Relaxed structures: YGaSe3

Sheets with different numbers of (0001) layers were taken from layered YGaSe3, stacked as in the bulk. Indices refer to the conventional cell of the ordered crystal (P3m1). Each sheet stands free in vacuum, and its atoms and in-plane lattice relaxed.

A sheet of YGaSe3 (P3m1), 1 layer, relaxed in PBE+D3(BJ) (VASP):
5
Lattice="4.0032 0 0 -2.0016 3.4669 0 0 0 19.6077" pbc="T T F"
Se 0 0 6.483
Ga 2.002 1.156 7.542
Se 2.002 1.156 9.874
Y 0 0 11.65
Se 0 2.311 13.098

A sheet of YGaSe3 (P3m1), 2 layers, relaxed in PBE+D3(BJ) (VASP):
10
Lattice="4.0041 0 0 -2.002 3.4676 0 0 0 29.0179" pbc="T T F"
Se 0 0 6.407
Ga 2.002 1.156 7.442
Se 2.002 1.156 9.788
Y 0 0 11.544
Se 0 2.312 13.004
Se 0 0 15.994
Ga 2.002 1.156 17.034
Se 2.002 1.156 19.381
Y 0 0 21.145
Se 0 2.312 22.607
